Relaxed structures: Mg3F2Br4

In Mg3F2Br4, one Br atom in 16 was replaced by S, Se or I. All runs used one cell of 36 atoms, in which the atoms and the lattice relaxed.

Mg3F2Br4 (I4/mmm), relaxed in PBEsol (VASP):
{"group": "I4/mmm", "cell": {"a": 7.715, "c": 7.56}, "sites": [["Br", "8h", 0.2338, 0.2338, 0.5], ["F", "4d", 0, 0.5, 0.25], ["Mg", "2b", 0, 0, 0.5], ["Mg", "4c", 0, 0.5, 0]]}

S substituting for Br in Mg3F2Br4 (I4/mmm), 1 in 16, spin-polarized, relaxed in PBEsol (VASP):
{"group": "Imm2", "cell": {"a": 10.861, "b": 15.052, "c": 10.916}, "sites": [["Br", "2a", 0, 0, 0.7734], ["Br", "2b", 0, 0.5, 0.2347], ["Br", "2b", 0, 0.5, 0.7696], ["Br", "4c", 0.2355, 0, 0.0006], ["Br", "4c", 0.2364, 0.5, 0.0031], ["Br", "4d", 0, 0.2206, 0.2608], ["Br", "4d", 0, 0.2442, 0.7308], ["Br", "8e", 0.2329, 0.2519, 0.4972], ["F", "8e", 0.2432, 0.3742, 0.249], ["F", "8e", 0.2453, 0.3752, 0.7501], ["Mg", "2a", 0, 0, 0.0104], ["Mg", "2b", 0, 0.5, 0.9999], ["Mg", "4c", 0.2408, 0, 0.2535], ["Mg", "4c", 0.2499, 0.5, 0.2529], ["Mg", "4d", 0, 0.2407, 0.497], ["Mg", "8e", 0.2477, 0.2505, 0.748], ["S", "2a", 0, 0, 0.2377]]}

Se substituting for Br in Mg3F2Br4 (I4/mmm), 1 in 16, spin-polarized, relaxed in PBEsol (VASP):
{"group": "Imm2", "cell": {"a": 10.941, "b": 15.065, "c": 10.91}, "sites": [["Br", "2a", 0, 0, 0.2385], ["Br", "2a", 0, 0, 0.7712], ["Br", "2b", 0, 0.5, 0.7723], ["Br", "4c", 0.2332, 0, 0.0037], ["Br", "4c", 0.2348, 0.5, 0], ["Br", "4d", 0, 0.2558, 0.7301], ["Br", "4d", 0, 0.2754, 0.2598], ["Br", "8e", 0.2315, 0.2486, 0.4966], ["F", "8e", 0.2434, 0.1252, 0.7493], ["F", "8e", 0.2442, 0.1257, 0.2486], ["Mg", "2a", 0, 0, 0.0036], ["Mg", "2b", 0, 0.5, 0.0087], ["Mg", "4c", 0.2483, 0.5, 0.2528], ["Mg", "4c", 0.2496, 0, 0.2532], ["Mg", "4d", 0, 0.2588, 0.496], ["Mg", "8e", 0.2471, 0.2497, 0.7473], ["Se", "2b", 0, 0.5, 0.2473]]}

I substituting for Br in Mg3F2Br4 (I4/mmm), 1 in 16, relaxed in PBEsol (VASP):
{"group": "Imm2", "cell": {"a": 11.072, "b": 15.127, "c": 10.874}, "sites": [["Br", "2a", 0, 0, 0.2422], ["Br", "2a", 0, 0, 0.7705], ["Br", "2b", 0, 0.5, 0.7672], ["Br", "4c", 0.2285, 0, 0.0025], ["Br", "4c", 0.2307, 0.5, 0.0007], ["Br", "4d", 0, 0.2464, 0.2607], ["Br", "4d", 0, 0.2512, 0.7301], ["Br", "8e", 0.2306, 0.2512, 0.4972], ["F", "8e", 0.2443, 0.1253, 0.748], ["F", "8e", 0.2493, 0.3751, 0.7496], ["I", "2b", 0, 0.5, 0.2582], ["Mg", "2a", 0, 0, 0.0079], ["Mg", "2b", 0, 0.5, 0.0015], ["Mg", "4c", 0.2398, 0, 0.7506], ["Mg", "4c", 0.2499, 0.5, 0.7519], ["Mg", "4d", 0, 0.2514, 0.4954], ["Mg", "8e", 0.2486, 0.2502, 0.7475]]}
